Relaxed structures from a DFT study of CH3C adsorbed on Co/Si-terminated CoSi2(110)

They can include metastable forms and reference structures, such as a clean host or a free molecule. Learned potentials proposed many of the starting structures, and made any amorphous part.

A slab (C2Co30H3Si60), relaxed in rev-vdW-DF2 with the first 54 atoms held:
95
Lattice="11.3475 0 0 -3.7825 10.6985 0 0 0 25" pbc="T T F"
Co 0 0 6
Si 6.935 0.446 6
Si 9.456 1.337 6
Co 5.043 1.783 6
Si 0.63 2.229 6
Si 3.152 3.12 6
Co -1.261 3.566 6
Si 5.674 4.012 6
Si 8.195 4.904 6
Co 3.783 5.349 6
Si -0.63 5.795 6
Si 1.891 6.687 6
Co -2.522 7.132 6
Si 4.413 7.578 6
Si 6.935 8.47 6
Co 2.522 8.915 6
Si -1.891 9.361 6
Si 0.63 10.253 6
Si 1.261 0.446 7.891
Co 8.195 0.892 7.891
Si 3.783 1.337 7.891
Si 6.304 2.229 7.891
Co 1.891 2.675 7.891
Si 8.826 3.12 7.891
Si 0 4.012 7.891
Co 6.935 4.458 7.891
Si 2.522 4.904 7.891
Si 5.043 5.795 7.891
Co 0.63 6.241 7.891
Si 7.565 6.687 7.891
Si -1.261 7.578 7.891
Co 5.674 8.024 7.891
Si 1.261 8.47 7.891
Si 3.782 9.361 7.891
Co -0.63 9.807 7.891
Si 6.304 10.253 7.891
Co 0 0 9.783
Si 6.935 0.446 9.783
Si 9.456 1.337 9.783
Co 5.043 1.783 9.783
Si 0.63 2.229 9.783
Si 3.152 3.12 9.783
Co -1.261 3.566 9.783
Si 5.674 4.012 9.783
Si 8.195 4.904 9.783
Co 3.783 5.349 9.783
Si -0.63 5.795 9.783
Si 1.891 6.687 9.783
Co -2.522 7.132 9.783
Si 4.413 7.578 9.783
Si 6.935 8.47 9.783
Co 2.522 8.915 9.783
Si -1.891 9.361 9.783
Si 0.63 10.253 9.783
Co 1.899 2.669 11.642
Co 0.633 6.247 11.637
Co 5.688 8.026 11.624
Co -0.642 9.804 11.623
Si 1.253 0.439 11.691
Co 8.191 0.883 11.657
Si 3.806 1.327 11.709
Si 6.296 2.229 11.697
Si 8.827 3.123 11.684
Si 0 4.011 11.686
Co 6.927 4.466 11.659
Si 2.526 4.904 11.699
Si 5.013 5.807 11.711
Si 7.577 6.697 11.691
Si -1.272 7.581 11.689
Si 1.269 8.488 11.703
Si 3.774 9.336 11.703
Si 6.318 10.248 11.687
Si 6.931 0.439 13.515
Si 9.53 1.325 13.497
Si 0.612 2.184 13.514
Si 3.138 3.109 13.531
Co -1.257 3.567 13.547
Si 5.651 4.017 13.515
Si 8.244 4.955 13.5
Si -0.672 5.819 13.516
Si 1.85 6.678 13.534
Co 5.058 1.791 13.582
Co 3.752 5.345 13.585
Co -2.538 7.198 13.578
Si 4.421 7.578 13.625
Si 6.697 8.382 13.6
Co 2.521 8.908 13.572
Si -1.645 9.45 13.603
Si 0.624 10.248 13.626
Co -3.759 10.635 13.577
C -3.148 8.921 14.593
C -3.145 8.905 16.12
H -2.576 8.045 16.507
H 7.178 8.838 16.515
H -2.685 9.821 16.522

A slab (C2Co30H3Si60), relaxed in rev-vdW-DF2 with the first 54 atoms held:
95
Lattice="11.3475 0 0 -3.7825 10.6985 0 0 0 25" pbc="T T F"
Co 0 0 6
Si 6.935 0.446 6
Si 9.456 1.337 6
Co 5.043 1.783 6
Si 0.63 2.229 6
Si 3.152 3.12 6
Co -1.261 3.566 6
Si 5.674 4.012 6
Si 8.195 4.904 6
Co 3.783 5.349 6
Si -0.63 5.795 6
Si 1.891 6.687 6
Co -2.522 7.132 6
Si 4.413 7.578 6
Si 6.935 8.47 6
Co 2.522 8.915 6
Si -1.891 9.361 6
Si 0.63 10.253 6
Si 1.261 0.446 7.891
Co 8.195 0.892 7.891
Si 3.783 1.337 7.891
Si 6.304 2.229 7.891
Co 1.891 2.675 7.891
Si 8.826 3.12 7.891
Si 0 4.012 7.891
Co 6.935 4.458 7.891
Si 2.522 4.904 7.891
Si 5.043 5.795 7.891
Co 0.63 6.241 7.891
Si 7.565 6.687 7.891
Si -1.261 7.578 7.891
Co 5.674 8.024 7.891
Si 1.261 8.47 7.891
Si 3.782 9.361 7.891
Co -0.63 9.807 7.891
Si 6.304 10.253 7.891
Co 0 0 9.783
Si 6.935 0.446 9.783
Si 9.456 1.337 9.783
Co 5.043 1.783 9.783
Si 0.63 2.229 9.783
Si 3.152 3.12 9.783
Co -1.261 3.566 9.783
Si 5.674 4.012 9.783
Si 8.195 4.904 9.783
Co 3.783 5.349 9.783
Si -0.63 5.795 9.783
Si 1.891 6.687 9.783
Co -2.522 7.132 9.783
Si 4.413 7.578 9.783
Si 6.935 8.47 9.783
Co 2.522 8.915 9.783
Si -1.891 9.361 9.783
Si 0.63 10.253 9.783
Co 8.195 0.891 11.623
Co 6.951 4.458 11.636
Co 0.631 6.241 11.642
Co 5.657 8.023 11.637
Si 1.242 0.438 11.695
Si 3.801 1.344 11.695
Si 6.3 2.23 11.692
Co 1.89 2.673 11.675
Si 8.829 3.119 11.679
Si -0.009 4.021 11.7
Si 2.526 4.91 11.7
Si 5.049 5.795 11.678
Si 7.56 6.688 11.679
Si -1.266 7.571 11.703
Si 1.269 8.462 11.7
Si 3.778 9.361 11.681
Co -0.63 9.808 11.671
Si 6.309 10.251 11.692
Si 6.975 0.468 13.544
Si 9.417 1.314 13.544
Si 0.574 2.202 13.491
Si 3.214 3.132 13.488
Co 10.045 3.523 13.538
Si 5.733 4.023 13.546
Co 3.851 5.336 13.538
Co 8.758 7.146 13.54
Si 6.874 8.457 13.547
Co 2.561 8.96 13.54
Si -1.947 9.352 13.491
Si 0.681 10.279 13.492
Co 5.064 1.792 13.579
Si 8.193 4.905 13.582
Si -0.638 5.797 13.584
Si 1.902 6.685 13.578
Si 4.415 7.578 13.585
Co 7.544 10.686 13.579
C 0.637 6.245 14.828
C 0.637 6.267 16.318
H 0.108 5.396 16.737
H 1.656 6.29 16.733
H 0.11 7.164 16.689
